Relaxed structures from a DFT study of the 180° domain wall on (21-30) in wurtzite Al0.546Sc0.454N

They can include metastable forms and reference structures, such as a clean host or a free molecule. Learned potentials proposed many of the starting structures, and made any amorphous part.

The alloy with the wall at one place (Al59N108Sc49), relaxed in r2SCAN+rVV10:
216
Lattice="9.9367 0 -0.0042 0 8.8042 0.0012 -0.0126 3.1464 29.5186" pbc="T T T"
N 7.463 0.364 0.209
Al 9.462 0.308 0.274
N 2.733 0.198 0.383
Sc 4.821 0.17 0.375
N 0.147 2.044 0.645
Al 7.005 2.177 0.736
Sc 2.316 2.089 0.79
N 5.045 2.171 0.908
N 7.591 5.682 1.381
Al 9.509 5.862 1.395
N 2.689 5.938 1.555
Al 4.583 5.907 1.567
N 9.799 7.769 1.63
Sc 7.244 7.713 1.811
Sc 2.064 7.811 1.826
N 5.143 7.667 1.972
N 7.475 2.731 2.523
Sc 9.583 2.78 2.52
Al 4.604 2.727 2.662
N 2.706 2.659 2.752
Al 6.982 4.601 2.834
N 0.163 4.765 2.782
N 5.044 4.604 2.945
Sc 2.233 4.64 2.986
Al 4.6 8.436 3.623
Sc 9.596 8.477 3.687
N 2.673 8.56 3.65
N 7.537 8.489 3.764
N 5.126 1.485 4.03
Al 7.018 1.51 3.982
Al 2.153 1.492 4.109
N 0.268 1.577 4.117
N 7.488 5.363 4.536
Al 4.598 5.278 4.713
Sc 9.593 5.316 4.702
N 2.694 5.333 4.832
N 5.067 7.121 4.953
Al 7 7.148 5.011
N 0.167 7.248 5.232
Sc 2.259 7.286 5.205
N 7.697 2.155 5.618
Al 4.581 2.084 5.778
Al 9.576 2.119 5.788
N 2.679 1.916 5.881
N 4.939 3.994 6.148
N 0.115 3.893 6.159
Sc 2.255 3.91 6.226
Sc 7.083 4.049 6.151
N 7.508 7.577 6.845
Sc 4.807 7.83 6.899
Al 9.493 7.774 6.905
N 5.282 1.015 7.127
N 2.752 7.995 7.074
Sc 7.316 0.885 7.219
N 0.009 0.869 7.299
Al 2.015 0.88 7.352
Al 4.574 4.58 8.002
Sc 9.655 4.632 8.037
N 7.583 4.666 8.127
N 2.651 4.497 8.153
N 0.197 6.642 8.234
N 5.081 6.364 8.368
Sc 2.269 6.544 8.419
Al 7.024 6.465 8.359
Sc 4.626 1.558 9.003
N 2.503 1.496 9.136
Al 9.569 1.533 9.144
N 7.657 1.594 9.169
N 5.219 3.479 9.363
N 0.18 3.287 9.545
Al 2.071 3.341 9.526
Al 7.094 3.386 9.46
N 7.496 7.291 10.031
Sc 9.636 7.213 10.115
Sc 4.672 7.179 10.275
N 2.501 7.226 10.373
N 5.223 9.119 10.496
Al 7.101 9.14 10.474
Al 2.051 9.076 10.582
N 0.147 9.178 10.564
N 7.548 3.877 11.25
Al 9.512 3.895 11.218
N 2.659 4.114 11.173
Sc 4.735 4.071 11.298
N 0.115 5.702 11.522
Al 2.071 5.858 11.625
Sc 7.216 5.916 11.636
N 5.135 6.004 11.91
N 7.55 9.756 12.227
N 2.643 9.524 12.329
Al 9.494 9.75 12.259
Sc 4.729 9.592 12.448
N 0.161 2.691 12.524
Sc 2.234 2.741 12.673
Al 7.042 2.732 12.7
N 5.103 2.789 12.913
Sc 9.798 6.515 13.42
N 2.465 6.504 13.496
N 7.763 6.504 13.483
Al 4.518 6.519 13.635
Al 2.04 8.423 13.718
N 0.022 8.607 13.74
Sc 7.311 8.424 13.858
N 5.112 8.274 13.985
N 7.568 3.278 14.418
Sc 9.656 3.252 14.446
N 2.671 3.501 14.571
Al 4.644 3.458 14.627
N 0.12 5.18 14.921
Al 2.076 5.23 14.953
Sc 7.229 5.247 14.965
N 5.079 5.274 15.02
N 2.122 9.003 15.495
Al 0.197 9.071 15.619
Al 5.234 8.964 15.726
N 7.13 8.922 15.845
N 9.66 1.999 16.057
Sc 2.677 2.105 16.088
N 4.868 2.117 16.107
Sc 7.445 2.093 16.141
N 2.17 5.733 16.765
Sc 0.031 5.883 16.824
Al 5.24 5.926 16.84
N 7.209 5.968 17.015
Sc 2.613 7.723 17.041
N 4.671 7.722 17.015
N 9.649 7.908 17.035
Al 7.699 7.831 17.223
Sc 0.161 2.797 17.9
Al 5.188 2.875 17.934
N 2.272 2.841 17.991
N 7.084 2.881 18.059
Al 2.765 4.681 18.215
N 4.691 4.707 18.23
N 9.46 4.665 18.344
Al 7.602 4.668 18.38
Sc 5.023 8.52 18.911
N 7.148 8.578 18.898
Sc 0.205 8.506 18.994
N 2.419 8.553 19.019
N 9.436 10.348 19.317
Al 2.781 10.432 19.352
Al 7.575 10.385 19.364
N 4.682 10.57 19.384
N 2.214 5.432 19.885
Al 5.223 5.236 20.038
N 7.13 5.177 20.142
Sc 0.104 5.337 20.157
Al 2.776 7.174 20.342
N 4.734 7.043 20.37
Sc 7.49 7.233 20.474
N 9.551 7.283 20.521
N 2.045 10.989 20.965
Al 5.262 11.046 21.134
N 7.213 10.933 21.239
Sc 9.914 10.964 21.171
Sc 2.681 4.069 21.435
N 4.787 4.072 21.498
Al 7.599 4.041 21.612
N 9.487 4.088 21.717
N 2.18 7.709 22.079
Al 0.211 7.753 22.23
Sc 5.041 7.815 22.287
N 4.606 9.838 22.413
N 7.112 7.878 22.454
Sc 2.516 9.745 22.51
N 9.642 9.523 22.651
Al 7.712 9.657 22.675
N 2.015 4.555 23.318
Al 5.206 4.696 23.287
Al 0.142 4.698 23.378
N 7.103 4.701 23.372
N 9.596 6.524 23.561
Sc 2.571 6.469 23.724
Al 7.669 6.548 23.699
N 4.68 6.445 23.793
Sc 5.163 10.379 24.32
N 2.139 10.479 24.432
Sc 0.021 10.436 24.502
N 7.346 10.399 24.451
N 4.539 3.508 24.571
Al 2.639 3.472 24.702
Al 7.678 3.525 24.799
N 9.537 3.668 24.857
Al 5.265 7.149 25.462
N 7.257 7.152 25.55
N 2.007 7.127 25.567
Sc 9.9 7.137 25.56
N 4.732 8.934 25.748
Sc 2.601 9.052 25.843
Al 7.669 9.087 25.912
N 9.558 9.12 26.029
N 2.122 4.201 26.397
Sc 5.073 4.119 26.462
Al 0.194 4.116 26.59
N 7.168 4.051 26.571
N 4.563 6.074 26.824
Al 2.667 5.96 26.857
Al 7.652 5.868 27.048
N 9.529 5.807 27.138
Al 0.126 9.71 27.731
N 2.021 9.723 27.665
Sc 5.174 9.667 27.668
N 7.281 9.701 27.719
N 4.599 11.589 27.9
Al 7.682 11.607 27.927
N 9.663 11.605 27.988
Sc 2.494 11.661 27.955
N 2.221 6.463 28.621
Al 0.252 6.472 28.748
Sc 4.971 6.611 28.781
N 7.122 6.552 28.753
Al 7.705 8.329 29.073
N 9.716 8.356 29.103
Sc 2.473 8.458 29.154
N 4.631 8.538 29.277

The alloy with the wall at one place (Al59N108Sc49), relaxed in r2SCAN+rVV10:
216
Lattice="9.9367 0 0.0011 0 8.8042 -0.0037 0.003 3.13 29.5088" pbc="T T T"
N 2.719 0.242 0.187
Al 9.533 0.227 0.333
Al 4.612 0.25 0.351
N 7.593 0.089 0.511
N 0.011 2.004 0.739
Sc 2.233 2.159 0.746
N 4.993 2.137 0.792
Sc 7.201 2.054 0.857
N 2.747 5.765 1.425
Al 4.67 5.876 1.512
Sc 9.553 5.995 1.554
N 5.027 7.773 1.718
N 0.245 7.922 1.676
N 7.443 5.99 1.787
Sc 2.296 7.779 1.753
Al 6.971 7.812 1.894
Sc 9.658 2.847 2.608
Al 4.573 2.855 2.595
N 2.659 2.847 2.692
N 7.573 2.904 2.734
Al 2.203 4.703 2.901
N 5.091 4.669 2.944
N 0.341 4.739 2.963
Al 7.003 4.672 3.077
Sc 9.654 8.554 3.584
N 7.452 8.653 3.572
N 2.55 8.533 3.726
Sc 4.702 8.522 3.673
Al 2.164 1.58 4.033
N 5.146 1.75 4.011
N 0.284 1.61 4.097
Al 7.024 1.667 4.069
N 2.638 5.476 4.597
Al 4.566 5.323 4.679
N 7.605 5.12 4.821
Sc 9.696 5.255 4.853
N 5.214 7.04 4.999
Sc 7.256 7.167 5.087
Al 2.072 7.251 5.068
N 0.051 7.284 5.223
N 2.738 2.14 5.703
Al 4.632 2.244 5.756
Sc 9.57 2.149 5.941
N 7.469 2.177 5.902
Al 6.995 4.038 6.239
Sc 2.312 4.072 6.186
N 5.03 4.113 6.159
N 0.247 4.038 6.444
N 2.712 7.71 6.766
Sc 4.779 7.748 6.881
Al 9.476 7.797 7.006
N 5.101 0.995 7.1
N 7.495 7.862 7.096
Sc 2.223 0.864 7.223
Al 7.02 0.936 7.303
N 0.128 9.536 7.358
Al 4.638 4.67 7.995
N 7.595 4.692 7.994
N 2.775 4.565 8.106
Al 9.508 4.716 8.058
N 0.076 6.521 8.279
Sc 2.177 6.489 8.338
N 5.125 6.441 8.474
Al 7.051 6.525 8.454
Sc 4.706 1.594 9.036
N 7.442 1.543 9.119
N 2.554 1.697 9.113
Sc 9.602 1.579 9.187
N 5.272 3.518 9.285
Al 7.113 3.466 9.418
Al 2.045 3.503 9.451
N 0.118 3.625 9.529
Al 4.578 7.115 10.18
N 7.564 7.174 10.198
Sc 9.631 7.155 10.234
N 2.626 7.069 10.275
N 5.114 8.903 10.428
Al 7.026 9.004 10.496
Sc 2.217 9.074 10.578
N 0.111 9.12 10.749
N 2.584 4.142 11.129
Sc 4.661 4.139 11.132
N 7.572 4.075 11.225
Al 9.497 4.058 11.316
N 5.235 6.045 11.545
Al 2.066 5.863 11.649
Al 7.084 5.942 11.6
N 0.14 5.814 11.782
N 7.432 9.673 12.349
N 2.783 9.697 12.392
Sc 4.832 9.652 12.375
Al 9.393 9.688 12.422
Sc 2.124 2.777 12.599
N 5.16 2.848 12.622
Al 7.097 2.836 12.638
N 9.882 2.73 12.675
N 2.665 6.429 13.323
N 7.508 6.523 13.426
Al 9.486 6.531 13.424
Sc 4.778 6.509 13.499
Sc 2.134 8.354 13.747
Al 7.1 8.368 13.825
N 9.876 8.391 13.77
N 5.131 8.441 14.006
N 7.206 3.484 14.441
Al 0.136 3.349 14.483
N 2.13 3.326 14.545
Sc 5.1 3.389 14.6
N 9.651 5.198 14.807
Al 7.691 5.234 14.895
Sc 2.505 5.254 15.013
N 4.634 5.284 15.177
N 7.209 8.881 15.633
Al 0.124 9.037 15.59
N 2.052 8.949 15.692
N 9.654 2.086 15.836
Al 5.3 8.951 15.794
Sc 2.66 2.054 16.044
Sc 7.557 2.089 15.973
N 4.872 1.98 16.157
N 7.255 5.833 16.738
Sc 0.022 5.881 16.797
Al 5.281 5.852 16.827
N 2.077 5.798 16.971
Al 7.676 7.764 17.047
N 9.558 7.888 16.981
Sc 2.695 7.72 17.185
N 4.844 7.7 17.182
Sc 0.079 2.774 17.839
Al 5.266 2.724 17.883
N 2.148 2.871 17.855
N 7.217 2.777 17.967
N 4.679 4.6 18.202
Al 2.727 4.604 18.264
Al 7.655 4.615 18.252
N 9.51 4.663 18.405
N 7.271 8.511 18.785
Al 5.327 8.434 18.87
Sc 0.026 8.376 18.963
N 2.102 8.375 19.026
N 4.716 10.211 19.137
Sc 2.603 10.327 19.314
Al 7.715 10.312 19.335
N 9.642 10.376 19.48
Al 5.193 5.229 19.941
N 7.043 5.159 19.913
N 2.16 5.118 20.023
Al 0.253 5.188 20.078
N 9.547 6.929 20.384
Sc 2.754 7.074 20.442
Sc 7.456 7.113 20.386
N 4.972 7.178 20.362
N 7.173 10.738 21.096
Sc 5.095 10.872 21.059
Al 0.276 11.009 21.175
N 2.198 11.05 21.222
N 4.594 4.094 21.317
Al 2.673 4.039 21.496
Sc 7.673 3.95 21.469
N 9.759 4.024 21.57
Sc 0.022 7.692 22.236
Al 5.289 7.787 22.239
N 2.077 7.617 22.282
N 7.245 7.812 22.433
N 4.639 9.511 22.534
N 9.683 9.763 22.492
Sc 2.56 9.591 22.648
Al 7.744 9.692 22.56
Sc 5.071 4.701 23.229
N 2.223 4.644 23.346
N 7.164 4.688 23.34
Al 0.28 4.645 23.351
N 4.563 6.652 23.54
Al 2.679 6.524 23.654
N 9.604 6.383 23.801
Al 7.703 6.452 23.758
N 7.316 10.441 24.275
Sc 0.112 10.322 24.447
Sc 5.145 10.31 24.375
N 2.245 10.319 24.577
N 4.53 3.406 24.707
Al 7.736 3.483 24.701
Al 2.66 3.361 24.772
N 9.653 3.519 24.783
Al 0.272 7.09 25.436
N 2.233 7.245 25.386
N 7.114 6.969 25.467
Sc 5.028 7.115 25.519
Sc 7.592 8.951 25.802
N 9.654 8.843 25.866
Al 2.735 9.059 25.916
N 4.672 9.087 26
N 7.154 4.077 26.393
N 2.204 3.822 26.571
Al 0.252 3.973 26.555
Sc 5.081 4.019 26.566
Al 7.738 5.81 26.805
N 9.732 5.812 26.776
Sc 2.488 5.89 26.991
N 4.548 5.919 27.146
N 7.064 9.629 27.645
N 2.356 9.617 27.742
Al 5.175 9.626 27.726
Sc 0.2 9.662 27.733
Al 2.803 11.461 27.97
Sc 7.487 11.58 27.996
N 9.622 11.677 27.987
N 4.812 11.443 28.107
N 7.23 6.341 28.606
Sc 9.861 6.529 28.742
Al 5.238 6.44 28.774
N 2.059 6.718 28.809
Al 2.839 8.365 29.126
N 4.875 8.317 29.174
Sc 7.325 8.393 29.228
N 9.401 8.454 29.175

The alloy with the wall at one place (Al59N108Sc49), relaxed in r2SCAN+rVV10:
216
Lattice="9.9367 0 0 0 8.8042 0 0.0062 3.1176 29.5102" pbc="T T T"
N 2.721 0.243 0.187
Al 9.534 0.227 0.332
Al 4.614 0.25 0.351
N 7.594 0.088 0.512
N 0.012 2.004 0.738
Sc 2.235 2.16 0.746
N 4.995 2.137 0.793
Sc 7.202 2.054 0.858
N 2.748 5.765 1.425
Al 4.67 5.875 1.513
Sc 9.555 5.995 1.553
N 5.027 7.773 1.719
N 0.247 7.921 1.675
N 7.444 5.989 1.788
Sc 2.298 7.779 1.753
Al 6.972 7.811 1.895
Sc 9.659 2.845 2.607
Al 4.574 2.853 2.597
N 2.66 2.845 2.692
N 7.574 2.902 2.736
Al 2.204 4.701 2.901
N 5.092 4.668 2.945
N 0.342 4.737 2.962
Al 7.003 4.671 3.078
Sc 9.656 8.551 3.583
N 7.454 8.651 3.574
N 2.551 8.53 3.728
Sc 4.702 8.52 3.675
Al 2.166 1.578 4.034
N 5.146 1.748 4.014
N 0.286 1.608 4.096
Al 7.024 1.665 4.071
N 2.639 5.473 4.598
Al 4.567 5.32 4.681
N 7.605 5.117 4.823
Sc 9.697 5.252 4.852
N 5.215 7.037 5.002
Al 2.073 7.247 5.069
Sc 7.257 7.164 5.088
N 0.051 7.279 5.222
N 2.74 2.138 5.704
Al 4.634 2.24 5.761
Sc 9.571 2.145 5.938
N 7.469 2.173 5.905
Al 6.995 4.034 6.242
Sc 2.313 4.07 6.187
N 5.031 4.111 6.164
N 0.247 4.034 6.443
N 2.716 7.703 6.767
Sc 4.782 7.742 6.887
Al 9.477 7.792 7.003
N 5.1 0.99 7.108
N 7.495 7.856 7.099
Sc 2.23 0.86 7.223
Al 7.019 0.931 7.306
N 0.133 9.53 7.355
Al 4.636 4.667 8.001
N 7.598 4.686 7.998
N 2.773 4.565 8.108
Al 9.512 4.71 8.058
N 0.074 6.517 8.28
Sc 2.178 6.489 8.341
N 5.126 6.437 8.486
Al 7.048 6.518 8.457
Sc 4.708 1.587 9.049
N 7.446 1.537 9.121
N 2.558 1.691 9.112
Sc 9.61 1.574 9.174
N 5.271 3.514 9.29
Al 7.111 3.458 9.416
Al 2.056 3.495 9.453
N 0.126 3.612 9.525
Al 4.587 7.115 10.196
N 7.544 7.167 10.207
Sc 9.607 7.159 10.226
N 2.647 7.069 10.274
N 5.123 8.904 10.45
Al 7.031 9.003 10.505
Sc 2.226 9.07 10.588
N 0.123 9.12 10.739
N 2.615 4.146 11.127
Sc 4.691 4.134 11.15
N 7.556 4.066 11.227
Al 9.483 4.052 11.3
Al 2.056 5.856 11.59
Al 7.089 5.942 11.619
N 5.197 6.054 11.589
N 0.113 5.793 11.709
Sc 4.885 9.629 12.414
N 2.797 9.729 12.367
N 7.461 9.664 12.358
Al 9.449 9.726 12.385
Sc 2.156 2.795 12.607
N 5.176 2.829 12.64
Al 7.113 2.824 12.649
N 9.909 2.746 12.671
N 2.175 6.446 13.372
Al 0.204 6.486 13.452
N 7.288 6.512 13.466
Sc 5.114 6.544 13.59
Al 7.72 8.312 13.839
N 9.68 8.387 13.801
Sc 2.522 8.412 13.867
N 4.622 8.436 14.098
N 7.227 3.495 14.441
Al 0.154 3.341 14.492
N 2.148 3.324 14.566
Sc 5.124 3.402 14.603
N 9.688 5.199 14.798
Al 7.758 5.261 14.842
Sc 2.534 5.258 15.026
N 4.626 5.299 15.167
N 7.149 8.845 15.555
Al 0.149 9.056 15.597
N 9.624 2.089 15.828
Al 5.27 8.94 15.755
N 2.018 8.999 15.752
Sc 7.531 2.076 15.963
Sc 2.699 2.078 16.075
N 4.912 1.991 16.161
N 7.266 5.831 16.722
Sc 0.021 5.893 16.798
Al 5.291 5.855 16.828
N 2.081 5.81 16.972
Al 7.649 7.766 17.021
N 9.531 7.899 16.963
Sc 2.703 7.73 17.198
N 4.855 7.702 17.187
Sc 0.07 2.778 17.83
Al 5.283 2.731 17.89
N 2.142 2.887 17.865
N 7.229 2.782 17.965
N 4.683 4.604 18.197
Al 7.661 4.624 18.242
Al 2.728 4.614 18.268
N 9.517 4.67 18.4
N 7.271 8.523 18.77
Al 5.33 8.442 18.868
Sc 0.017 8.38 18.951
N 2.097 8.377 19.031
N 4.711 10.218 19.134
Sc 2.595 10.333 19.316
Al 7.721 10.318 19.333
N 9.647 10.381 19.476
Al 5.197 5.236 19.938
N 7.046 5.166 19.905
N 2.163 5.128 20.026
Al 0.255 5.195 20.076
N 9.545 6.937 20.376
Sc 2.758 7.082 20.446
Sc 7.455 7.121 20.378
N 4.977 7.185 20.361
N 7.174 10.742 21.091
Sc 5.095 10.877 21.057
N 2.2 2.252 21.223
Al 0.277 11.015 21.174
N 4.598 4.1 21.313
Al 2.676 4.046 21.497
Sc 7.674 3.957 21.464
N 9.759 4.03 21.566
Sc 0.021 7.697 22.232
Al 5.293 7.792 22.238
N 2.077 7.623 22.284
N 7.249 7.816 22.429
N 4.641 9.515 22.533
N 9.684 9.769 22.489
Sc 2.561 9.596 22.649
Al 7.745 9.697 22.558
Sc 5.073 4.705 23.228
Al 0.282 4.65 23.35
N 2.225 4.649 23.345
N 7.166 4.692 23.337
N 4.565 6.657 23.538
Al 2.68 6.529 23.654
N 9.605 6.388 23.797
Al 7.705 6.456 23.756
N 7.318 10.445 24.273
Sc 0.113 10.326 24.446
Sc 5.147 10.313 24.374
N 2.246 10.323 24.578
N 4.532 3.41 24.706
Al 7.737 3.487 24.699
Al 2.662 3.365 24.772
N 9.655 3.523 24.78
Al 0.274 7.094 25.435
N 2.235 7.248 25.386
N 7.116 6.972 25.465
Sc 5.029 7.118 25.519
Sc 7.593 8.954 25.801
N 9.656 8.846 25.863
Al 2.737 9.063 25.916
N 4.674 9.09 25.999
N 7.155 4.08 26.391
N 2.206 3.825 26.571
Al 0.254 3.976 26.554
Sc 5.082 4.022 26.566
Al 7.74 5.812 26.804
N 9.734 5.815 26.774
Sc 2.489 5.893 26.991
N 4.55 5.921 27.146
N 7.066 9.631 27.645
N 2.357 9.619 27.742
Al 5.177 9.628 27.727
Sc 0.202 9.664 27.733
Al 2.805 11.463 27.97
Sc 7.489 11.582 27.995
N 9.623 11.679 27.985
N 4.813 11.445 28.106
N 7.232 6.343 28.605
Sc 9.862 6.53 28.74
Al 5.24 6.442 28.775
N 2.06 6.72 28.809
Al 2.84 8.366 29.126
N 4.875 8.319 29.174
Sc 7.327 8.394 29.228
N 9.403 8.455 29.173

The alloy with the wall at one place (Al59N108Sc49), relaxed in r2SCAN+rVV10:
216
Lattice="9.9367 0 0 0 8.8042 0 0.0062 3.1176 29.5102" pbc="T T T"
N 2.718 0.244 0.189
Al 9.533 0.228 0.335
Al 4.611 0.252 0.353
N 7.592 0.089 0.514
N 0.01 2.006 0.74
Sc 2.232 2.161 0.748
N 4.992 2.139 0.794
Sc 7.199 2.056 0.859
N 2.744 5.766 1.429
Al 4.667 5.876 1.516
Sc 9.552 5.996 1.556
N 5.024 7.775 1.721
N 0.244 7.923 1.679
N 7.44 5.991 1.79
Sc 2.295 7.781 1.757
Al 6.968 7.813 1.897
Sc 9.655 2.846 2.61
Al 4.57 2.855 2.598
N 2.656 2.846 2.694
N 7.57 2.903 2.736
Al 2.2 4.702 2.906
N 5.088 4.669 2.948
N 0.338 4.738 2.965
Al 6.999 4.672 3.08
Sc 9.651 8.553 3.587
N 7.449 8.653 3.576
N 2.547 8.531 3.732
Sc 4.699 8.522 3.678
Al 2.161 1.581 4.037
N 5.141 1.751 4.015
N 0.281 1.609 4.099
Al 7.021 1.667 4.072
N 2.632 5.472 4.605
Al 4.561 5.32 4.685
N 7.601 5.117 4.824
Sc 9.694 5.253 4.855
N 5.209 7.037 5.003
Al 2.068 7.248 5.074
Sc 7.252 7.164 5.09
N 0.047 7.281 5.227
N 2.732 2.142 5.707
Al 4.625 2.243 5.76
Sc 9.567 2.149 5.942
N 7.466 2.177 5.904
Al 6.989 4.037 6.243
Sc 2.31 4.073 6.203
N 5.022 4.112 6.169
N 0.244 4.037 6.448
N 2.706 7.703 6.774
Sc 4.773 7.744 6.885
Al 9.472 7.793 7.009
N 5.097 0.991 7.099
N 7.491 7.858 7.098
Sc 2.219 0.861 7.224
Al 7.014 0.932 7.301
N 0.123 9.534 7.362
Al 4.63 4.668 8.009
N 7.59 4.689 7.995
N 2.767 4.562 8.133
Al 9.505 4.712 8.061
N 0.07 6.518 8.287
Sc 2.171 6.487 8.353
N 5.118 6.44 8.482
Al 7.045 6.522 8.457
Sc 4.71 1.59 9.037
N 7.425 1.539 9.12
N 2.562 1.692 9.107
Sc 9.587 1.575 9.183
N 5.259 3.519 9.304
Al 7.101 3.469 9.419
Al 2.044 3.486 9.477
N 0.122 3.615 9.525
Al 4.57 7.107 10.19
N 7.554 7.171 10.2
Sc 9.623 7.156 10.24
N 2.617 7.06 10.297
N 5.096 8.898 10.439
Al 7.011 8.996 10.499
Sc 2.216 9.084 10.58
N 0.113 9.123 10.744
N 2.552 4.098 11.186
Sc 4.643 4.118 11.16
N 7.584 4.082 11.203
Al 9.501 4.062 11.296
Al 7.077 5.934 11.597
N 5.224 6.032 11.554
Al 2.051 5.848 11.658
N 0.128 5.813 11.783
N 7.441 9.653 12.335
N 2.752 9.725 12.398
Sc 4.812 9.669 12.378
Al 9.387 9.667 12.413
N 5.256 2.838 12.607
Al 7.131 2.821 12.602
N 9.828 2.731 12.693
Sc 2.071 2.784 12.72
N 2.653 6.415 13.348
N 7.516 6.519 13.422
Sc 4.725 6.522 13.49
Al 9.457 6.493 13.453
Sc 2.103 8.353 13.737
Al 7.102 8.365 13.807
N 9.86 8.38 13.768
N 5.128 8.452 13.994
Al 9.374 3.396 14.42
N 7.427 3.489 14.404
N 2.832 3.33 14.524
Sc 4.943 3.376 14.559
N 9.913 5.179 14.77
Sc 2.149 5.178 14.917
Al 7.133 5.322 14.906
N 5.213 5.337 15.111
N 7.214 8.849 15.627
Al 0.109 9.074 15.573
N 2.044 8.975 15.667
N 9.591 2.108 15.805
Al 5.312 8.921 15.789
Sc 7.453 2.063 16.019
Sc 2.748 2.038 16.061
N 4.983 1.968 16.177
N 7.334 5.874 16.815
Sc 9.879 5.88 16.775
N 2.079 5.773 16.897
Al 5.332 5.884 16.88
N 9.592 7.913 16.979
Sc 2.656 7.702 17.146
Al 7.714 7.789 17.066
N 4.819 7.701 17.183
Sc 0.085 2.772 17.8
N 2.157 2.874 17.837
Al 5.282 2.74 17.906
N 7.224 2.797 18
Al 2.721 4.614 18.226
N 4.682 4.615 18.189
Al 7.687 4.621 18.287
N 9.539 4.653 18.407
N 7.267 8.537 18.782
Al 5.316 8.449 18.866
Sc 0.045 8.384 18.965
N 2.116 8.374 19.006
N 4.707 10.225 19.142
Sc 2.595 10.335 19.308
Al 7.734 10.325 19.348
N 9.661 10.386 19.471
Al 5.194 5.238 19.943
N 7.045 5.169 19.93
N 2.174 5.127 20.004
Al 0.268 5.192 20.074
N 9.55 6.933 20.376
Sc 2.762 7.082 20.432
Sc 7.459 7.127 20.383
N 4.977 7.188 20.358
N 7.18 10.745 21.102
Sc 5.097 10.878 21.063
N 2.205 2.252 21.22
Al 0.284 11.017 21.172
N 4.597 4.101 21.313
Al 2.677 4.048 21.487
Sc 7.682 3.958 21.478
N 9.769 4.032 21.567
Sc 0.027 7.695 22.232
Al 5.293 7.794 22.238
N 2.082 7.622 22.275
N 7.25 7.817 22.431
N 4.643 9.516 22.536
N 9.689 9.768 22.488
Sc 2.563 9.597 22.647
Al 7.75 9.697 22.562
Sc 5.072 4.706 23.229
N 2.229 4.65 23.341
N 7.166 4.693 23.345
Al 0.287 4.65 23.351
N 4.567 6.658 23.538
Al 2.683 6.531 23.651
N 9.608 6.388 23.798
Al 7.706 6.457 23.759
N 7.322 10.445 24.277
Sc 0.115 10.326 24.447
Sc 5.149 10.314 24.377
N 2.247 10.324 24.577
N 4.533 3.411 24.707
Al 7.74 3.488 24.704
Al 2.663 3.365 24.771
N 9.657 3.524 24.782
Al 0.275 7.094 25.436
N 2.236 7.249 25.384
N 7.117 6.973 25.468
Sc 5.03 7.119 25.52
Sc 7.595 8.955 25.805
N 9.657 8.847 25.865
Al 2.736 9.064 25.916
N 4.674 9.091 26.001
N 7.155 4.08 26.395
N 2.206 3.826 26.571
Al 0.254 3.977 26.556
Sc 5.082 4.023 26.568
Al 7.74 5.814 26.807
N 9.734 5.816 26.775
Sc 2.489 5.895 26.991
N 4.55 5.923 27.146
N 7.064 9.631 27.648
N 2.357 9.62 27.743
Al 5.175 9.629 27.729
Sc 0.201 9.665 27.735
Al 2.804 11.464 27.972
Sc 7.488 11.582 27.998
N 9.623 11.68 27.987
N 4.812 11.446 28.108
N 7.23 6.344 28.607
Sc 9.861 6.531 28.742
Al 5.238 6.443 28.776
N 2.059 6.721 28.81
Al 2.838 8.368 29.129
N 4.873 8.32 29.176
Sc 7.325 8.395 29.231
N 9.401 8.457 29.175
